Relaxed point defects in SrNb8O14 (Pbam)

Each is one defect in a periodic cell, named by the atoms that it adds and removes. Nearby atoms may have rearranged, and its site needn't be the most stable one. Unless it was free, the lattice is the bulk crystal's, which may come from another functional.

One interstitial P atom (Nb32O56PSr4), relaxed in r2SCAN with the lattice free:
93
Lattice="-9.3235 0.0331 -5.9954 9.291 -0.0541 -5.945 0.0647 -10.3426 5.9521" pbc="T T T"
O -0.045 -0.049 -9.757
O -2.406 -1.777 -8.953
Nb 1.134 -1.803 -8.962
O -2.383 -4.27 -7.471
O -4.547 -2.597 -7.468
O 0.07 -2.561 -7.458
Nb -1.15 -5.958 -7.352
O 2.43 -1.146 -7.382
Nb 1.202 -4.419 -7.346
Nb 5.832 -0.837 -7.32
Nb -3.481 -0.747 -7.349
Nb 1.112 -6.902 -5.96
O -2.461 -6.7 -5.992
O 2.501 -3.674 -5.952
Nb -1.073 -3.445 -5.983
Nb -5.734 -1.716 -6.001
O -2.191 -1.544 -5.978
Sr -4.592 -5.099 -5.864
Nb 3.596 -1.786 -5.905
O 7.129 -1.566 -5.93
Sr -0.036 -0.04 -5.69
O -2.341 -9.318 -4.555
Nb -1.161 -5.909 -4.607
Nb 1.179 -4.395 -4.591
Nb -3.484 -0.779 -4.603
Nb 5.834 -0.764 -4.576
O -0.101 -7.713 -4.498
O 2.409 -6.127 -4.46
O -2.4 -4.237 -4.508
O -9.197 -2.626 -4.493
O -4.561 -2.618 -4.526
O 0.09 -2.553 -4.507
O -6.972 -0.975 -4.521
O 2.267 -0.932 -4.453
O 4.535 -7.802 -4.442
O 6.94 -4.302 -4.423
O 4.784 -2.647 -4.428
Nb -1.269 -8.551 -3.059
O -4.592 -10.314 -3.011
O 2.19 -8.813 -3.032
O 7.17 -7.069 -2.952
O -2.194 -6.897 -2.977
Nb -5.725 -6.843 -3.022
Nb 3.658 -6.713 -2.984
O -4.618 -5.156 -3.005
O 4.696 -5.234 -2.969
O -9.257 -5.149 -3.002
O -0.002 -5.123 -2.989
Nb -3.53 -3.452 -2.979
Nb 5.896 -3.396 -2.962
O -7.076 -3.328 -3.008
O 2.182 -3.334 -2.988
O -2.477 -1.832 -3
Nb 1.132 -1.713 -2.972
O -4.659 -0.038 -2.997
P 0.867 -9.646 -2.642
O 4.511 -7.815 -1.571
O 7.094 -9.483 -1.496
O -2.181 -9.426 -1.513
O -4.67 -7.708 -1.486
O -6.857 -6.053 -1.504
O 2.401 -6.124 -1.533
O -2.417 -4.203 -1.465
O 0.095 -2.541 -1.45
O 2.27 -0.916 -1.485
Nb 3.532 -9.712 -1.36
Nb -5.754 -9.532 -1.407
O 9.272 -7.836 -1.443
O -0.166 -7.584 -1.44
Nb 1.189 -4.384 -1.375
O -4.528 -2.631 -1.442
Nb -1.162 -5.867 -1.348
Nb 5.745 -8.65 -0.056
Sr -4.597 -5.142 -0.131
O 2.211 -8.873 -0.03
O -7.065 -8.789 -0.029
Nb -3.518 -8.606 0.007
Nb 1.108 -6.881 -0.022
O -2.462 -6.67 0.03
O 2.514 -3.652 -0.011
Nb -1.053 -3.434 0.026
Nb -5.766 -9.607 1.32
Nb 3.536 -9.576 1.368
O 4.605 -7.739 1.433
Nb -1.132 -5.937 1.386
Nb 1.225 -4.431 1.369
O -2.189 -9.431 1.464
O -0.027 -7.778 1.463
O 2.479 -6.104 1.48
O 0.07 -10.34 2.956
Nb -1.046 -8.617 2.972
O 2.562 -8.508 2.991
Sr 0.077 -10.334 5.689

One interstitial N atom (NNb32O56Sr4, net moment 0.7 μB), relaxed in r2SCAN with the lattice free:
93
Lattice="-9.3016 -0.0304 -5.9565 9.3016 0.0304 -5.9565 -0.0337 -10.296 5.9565" pbc="T T T"
Nb 1.071 -1.6 -8.985
O -2.49 -1.88 -8.921
O -4.648 -0.018 -8.92
O 0.103 -2.563 -7.451
O -2.432 -4.319 -7.436
O -4.609 -2.628 -7.43
O 2.245 -0.888 -7.436
Nb -1.466 -6.083 -7.33
Nb 1.438 -4.218 -7.33
Nb -3.492 -0.808 -7.333
Nb 5.821 -0.768 -7.339
N -0.014 -5.15 -6.418
Nb -5.76 -1.716 -5.959
Nb 3.572 -1.67 -5.952
O -2.176 -1.627 -5.956
O 7.102 -1.532 -5.96
Nb 1.059 -6.907 -5.937
O -2.632 -6.69 -5.87
Sr -4.787 -5.131 -5.89
O 2.604 -3.611 -5.87
Nb -1.087 -3.394 -5.937
Nb -1.183 -5.95 -4.58
Nb 1.155 -4.351 -4.58
Nb -3.495 -0.81 -4.587
Nb 5.825 -0.765 -4.578
O -2.27 -9.418 -4.479
O -0.086 -7.773 -4.475
O 4.574 -7.675 -4.491
O 2.343 -6.061 -4.482
O -2.372 -4.24 -4.482
O 6.867 -4.242 -4.496
O -4.602 -2.626 -4.491
O 4.712 -2.572 -4.478
O -9.252 -2.545 -4.503
O 0.058 -2.528 -4.475
O -7.078 -0.892 -4.497
O 2.241 -0.883 -4.479
O -0.034 -10.29 -2.954
Nb -1.154 -8.621 -2.962
O 2.471 -8.436 -2.989
O 7.11 -6.984 -2.994
Nb -5.737 -6.857 -2.99
O -2.159 -6.948 -3.019
Nb 3.547 -6.818 -2.973
O -4.659 -5.164 -3.03
O -0.014 -5.15 -3.01
O 4.631 -5.137 -3.03
Nb -3.575 -3.483 -2.973
O 2.131 -3.353 -3.019
Nb 5.709 -3.444 -2.99
O -7.138 -3.317 -2.994
O -2.499 -1.865 -2.989
Nb 1.126 -1.68 -2.962
O -4.648 -0.018 -2.997
O 0.006 -0.011 -2.954
O -2.271 -9.425 -1.49
O 7.029 -9.382 -1.48
O -0.086 -7.764 -1.461
O -4.72 -7.703 -1.474
O 4.565 -7.681 -1.472
O 9.171 -7.708 -1.495
O -6.898 -6.012 -1.479
O 2.402 -6.024 -1.468
O -2.431 -4.277 -1.468
O -4.593 -2.62 -1.472
O 0.057 -2.537 -1.461
O 2.243 -0.876 -1.49
Nb -5.838 -9.523 -1.377
Nb 3.453 -9.502 -1.382
Nb -1.176 -5.936 -1.364
Nb 1.148 -4.365 -1.364
Sr 0.019 -10.246 -0.04
O -7.154 -8.705 0
O 2.171 -8.739 -0.004
Nb -3.57 -8.616 -0.002
Nb 5.701 -8.6 0.004
Nb 1.09 -6.85 -0.002
O -2.449 -6.731 0.001
O 2.421 -3.57 0.001
Nb -1.119 -3.451 -0.002
Sr -0.048 -0.055 -0.04
Sr -4.543 -5.201 0.067
Nb -5.834 -9.521 1.37
Nb 3.448 -9.505 1.378
Nb -1.151 -5.928 1.389
Nb 1.123 -4.373 1.389
O -2.252 -9.439 1.46
O -0.078 -7.787 1.453
O 4.561 -7.699 1.479
O 2.406 -6.028 1.461
Nb -1.099 -8.701 2.928
O 2.461 -8.421 2.992
O -0.014 -5.15 2.963

One interstitial Cu atom (CuNb32O56Sr4), relaxed in r2SCAN with the lattice free:
93
Lattice="-9.3206 0.0197 -5.9687 9.3206 -0.0197 -5.9687 0.0219 -10.2727 5.9687" pbc="T T T"
Sr 0.019 -0.044 -11.889
O -2.49 -1.87 -8.955
Nb 1.11 -1.688 -8.955
O 0.023 -0.007 -8.955
O -2.404 -4.268 -7.454
Nb 1.182 -4.361 -7.351
O -4.594 -2.631 -7.44
O 0.069 -2.537 -7.444
O 2.252 -0.905 -7.44
Nb -3.491 -0.804 -7.353
Nb -1.135 -5.917 -7.338
Nb 5.837 -0.807 -7.338
Nb 1.115 -6.849 -5.983
O -2.423 -6.708 -5.974
O 2.456 -3.599 -5.969
Nb -1.102 -3.443 -5.975
Nb -5.755 -1.709 -5.969
Nb 3.566 -1.729 -5.972
O -2.204 -1.565 -5.974
O 7.116 -1.585 -5.967
Sr 0.019 -0.044 -6.02
Sr -4.627 -5.146 -5.942
Nb -1.155 -5.932 -4.593
Nb 1.145 -4.344 -4.606
Nb -3.484 -0.788 -4.603
Nb 5.83 -0.824 -4.588
O -2.209 -9.406 -4.483
O -0.03 -7.749 -4.499
O 2.396 -6.021 -4.51
O -2.412 -4.26 -4.494
O 6.917 -4.287 -4.487
O 4.727 -2.65 -4.501
O -4.589 -2.609 -4.498
O -9.252 -2.517 -4.497
O 0.057 -2.537 -4.498
O -7.069 -0.885 -4.501
O 2.251 -0.924 -4.49
Nb -1.06 -8.609 -2.986
O 2.549 -8.434 -2.986
Cu 5.599 -7.933 -2.986
O -2.136 -6.998 -2.986
O 7.255 -6.992 -2.986
Nb -5.747 -6.808 -2.986
Nb 3.392 -6.716 -2.986
O 4.666 -5.193 -2.986
O -4.647 -5.139 -2.986
O 0.011 -5.146 -2.986
Nb -3.547 -3.466 -2.986
Nb 5.769 -3.497 -2.986
O -7.143 -3.282 -2.986
O 2.182 -3.335 -2.986
O -2.494 -1.843 -2.986
Nb 1.146 -1.727 -2.986
O 0.033 -0.017 -2.986
O 4.663 -0.045 -2.986
O -2.209 -9.406 -1.489
O 7.112 -9.396 -1.488
O -4.693 -7.682 -1.498
O -0.03 -7.749 -1.474
O -6.88 -6.018 -1.476
O 2.396 -6.021 -1.462
O -2.412 -4.26 -1.479
O -4.589 -2.609 -1.474
O 0.057 -2.537 -1.475
O 2.251 -0.924 -1.483
Nb -5.801 -9.5 -1.392
Nb 3.519 -9.513 -1.351
O 4.559 -7.64 -1.365
Nb -1.155 -5.932 -1.379
Nb 1.145 -4.344 -1.367
O -7.089 -8.72 -0.018
O 2.232 -8.74 0.015
Nb -3.519 -8.593 -0.047
Nb 5.801 -8.613 0.043
Nb 1.115 -6.849 0.01
O -2.423 -6.708 0.001
Sr -4.627 -5.146 -0.031
O 2.456 -3.599 -0.003
Nb -1.102 -3.443 0.002
Nb -5.801 -9.493 1.347
Nb 3.519 -9.52 1.388
O -4.762 -7.62 1.361
Nb -1.135 -5.917 1.366
Nb 1.182 -4.361 1.379
O -2.208 -9.376 1.484
O -0.009 -7.759 1.474
O 4.628 -7.702 1.495
O 2.441 -6.038 1.472
O -4.622 -10.256 2.982
Nb -0.926 -8.665 2.982
O 2.511 -8.451 2.982
O 0.024 -5.149 2.982
O -0.009 -7.759 4.491

One interstitial Cl atom (ClNb32O56Sr4, net moment 0.2 μB), relaxed in r2SCAN with the lattice free:
93
Lattice="-9.384 -0.0112 -5.9798 9.3588 0.0236 -5.9409 -0.032 -10.28 -5.9497" pbc="T T T"
Nb -1.157 -8.623 -14.92
O 2.522 -8.351 -14.931
O -0.036 -5.124 -14.884
O 4.545 -7.884 -13.467
O -2.291 -9.414 -13.401
O -0.094 -7.756 -13.377
O 2.38 -6.032 -13.404
Nb -5.88 -9.532 -13.3
Nb 3.436 -9.51 -13.305
Nb -1.172 -5.945 -13.279
Nb 1.128 -4.344 -13.287
Sr -0.05 -10.259 -11.939
O -7.164 -8.742 -11.934
O 2.167 -8.743 -11.922
Nb -3.587 -8.602 -11.918
Nb 5.746 -8.551 -11.937
Nb 1.096 -6.849 -11.92
O -2.456 -6.722 -11.912
O 2.383 -3.542 -11.896
Nb -1.146 -3.435 -11.893
Sr -0.014 -0.025 -11.934
Sr 4.39 -4.9 -11.313
Nb 3.49 -9.489 -10.553
Nb -5.875 -9.473 -10.538
O -0.082 -7.781 -10.459
O -4.762 -7.677 -10.46
O 4.575 -7.642 -10.457
O -7.128 -6.149 -10.453
Nb -1.183 -5.946 -10.532
Nb 1.101 -4.354 -10.529
O -2.286 -9.402 -10.437
O 7.103 -9.37 -10.414
O 9.279 -7.748 -10.411
O 2.369 -6.031 -10.391
O -2.433 -4.26 -10.427
O 0.026 -2.524 -10.442
O 2.241 -0.867 -10.434
O -5.091 -4.898 -9.809
Nb -5.804 -6.689 -9.005
Nb -3.714 -3.556 -9.001
O 2.15 -3.309 -8.965
O -2.628 -1.902 -8.987
O 4.665 -10.253 -8.925
Nb -1.107 -8.637 -8.926
O 2.493 -8.465 -8.922
O -2.109 -6.998 -8.941
O 7.188 -6.971 -8.89
Nb 3.554 -6.864 -8.884
O 0.011 -5.172 -8.931
O 4.667 -5.13 -8.865
Nb 5.841 -3.432 -8.859
O -7.248 -3.33 -8.95
Nb 1.104 -1.662 -8.936
O -0.009 -0.006 -8.928
O 4.657 -0.03 -8.942
Cl -4.041 -5.604 -7.733
O -2.305 -9.405 -7.456
O -2.137 -4.071 -7.525
O -7.105 -0.917 -7.45
O -0.075 -7.791 -7.425
O 4.618 -7.68 -7.411
O 2.409 -6.057 -7.425
O 6.943 -4.24 -7.404
O -4.64 -2.636 -7.44
O 4.741 -2.606 -7.395
O -9.321 -2.541 -7.43
O 0.111 -2.513 -7.411
O 2.226 -0.926 -7.445
Nb -3.526 -0.83 -7.361
Nb -1.139 -5.907 -7.303
Nb 1.191 -4.356 -7.342
Nb 5.827 -0.766 -7.315
Sr 4.7 -5.168 -6.125
O 2.437 -3.587 -5.966
Nb -1.115 -3.414 -5.973
Nb -5.808 -1.701 -5.965
O -2.232 -1.563 -5.963
Nb 1.088 -6.879 -5.946
O -2.347 -6.805 -5.9
Nb 3.553 -1.699 -5.944
O 7.13 -1.541 -5.946
Nb -1.197 -5.933 -4.553
Nb 1.148 -4.375 -4.595
Nb -3.523 -0.791 -4.589
Nb 5.852 -0.757 -4.577
O -2.439 -4.239 -4.461
O -4.624 -2.6 -4.464
O 0.078 -2.509 -4.483
O 4.754 -2.494 -4.475
O 2.272 -0.89 -4.463
O -2.503 -1.831 -2.97
Nb 1.112 -1.684 -2.985
O 0.014 -0.017 -2.956

One interstitial Co atom (CoNb32O56Sr4, net moment 2.2 μB), relaxed in r2SCAN with the lattice free:
93
Lattice="-9.2801 -0.0084 -5.9721 9.2801 0.0085 -5.9721 -0.0094 -10.2855 5.972" pbc="T T T"
O -0.007 -5.129 -8.963
O -2.469 -1.834 -8.963
Nb 1.092 -1.682 -8.963
O -2.424 -4.248 -7.458
O -4.595 -2.608 -7.454
O 0.051 -2.523 -7.452
O 2.226 -0.881 -7.453
Nb -1.174 -5.92 -7.37
Nb 1.156 -4.349 -7.364
Nb 5.799 -0.779 -7.355
Nb -3.491 -0.793 -7.35
Nb 1.103 -6.829 -6.028
O -2.454 -6.702 -5.99
O 2.444 -3.587 -5.979
Nb -1.109 -3.437 -5.985
Nb -5.748 -1.704 -5.979
Nb 3.532 -1.696 -5.975
O -2.202 -1.556 -5.975
O 7.078 -1.547 -5.978
Sr 0.008 -0.006 -5.957
Sr -4.616 -5.101 -5.919
O -0.078 -7.79 -4.561
Nb -1.18 -5.924 -4.629
Nb 1.157 -4.344 -4.62
Nb -3.482 -0.787 -4.599
Nb 5.789 -0.785 -4.604
O -2.248 -9.41 -4.497
O 4.611 -7.675 -4.51
O 2.378 -6.066 -4.464
O -2.421 -4.257 -4.513
O 6.856 -4.239 -4.496
O -4.589 -2.611 -4.504
O 4.685 -2.6 -4.5
O -9.229 -2.531 -4.501
O 0.052 -2.536 -4.509
O -7.054 -0.889 -4.501
O 2.22 -0.882 -4.496
O 0.007 -10.262 -2.991
O 4.63 -10.271 -2.991
Nb -1.149 -8.671 -2.991
O 2.476 -8.438 -2.991
O -2.122 -6.993 -2.991
Co 1.027 -6.994 -2.991
O 7.096 -6.985 -2.991
Nb -5.716 -6.828 -2.991
Nb 3.733 -6.813 -2.991
O -4.634 -5.147 -2.991
O -0.029 -5.133 -2.991
O 4.64 -5.14 -2.991
Nb -3.554 -3.46 -2.991
Nb 5.749 -3.416 -2.991
O -7.116 -3.292 -2.991
O 2.137 -3.3 -2.991
O -2.486 -1.848 -2.991
Nb 1.088 -1.671 -2.991
O -0.01 -0.003 -2.991
O 4.638 0.001 -2.991
O -2.248 -9.41 -1.485
O 7.044 -9.39 -1.479
O -4.693 -7.686 -1.483
O 4.611 -7.675 -1.472
O 9.215 -7.733 -1.497
O 2.378 -6.066 -1.518
O -6.864 -6.028 -1.484
O -2.421 -4.257 -1.469
O -4.589 -2.611 -1.478
O 0.052 -2.536 -1.472
O 2.22 -0.882 -1.486
Nb -5.814 -9.504 -1.387
Nb 3.459 -9.509 -1.375
O -0.078 -7.79 -1.421
Nb -1.18 -5.924 -1.353
Nb 1.157 -4.344 -1.362
Sr -4.616 -5.101 -0.063
O -7.088 -8.725 -0.011
O 2.192 -8.716 0.001
Nb -3.544 -8.597 -0.015
Nb 5.736 -8.588 0.005
Nb 1.103 -6.829 0.046
O -2.454 -6.702 0.008
O 2.444 -3.587 -0.003
Nb -1.109 -3.437 0.003
Sr 0.008 -0.006 -0.025
Nb -5.822 -9.517 1.366
Nb 3.466 -9.496 1.377
Nb -1.174 -5.92 1.388
Nb 1.156 -4.349 1.382
O -2.236 -9.398 1.469
O -0.065 -7.741 1.487
O 4.587 -7.678 1.474
O 2.417 -6.02 1.474
Nb -1.113 -8.615 2.981
O 2.479 -8.426 2.981
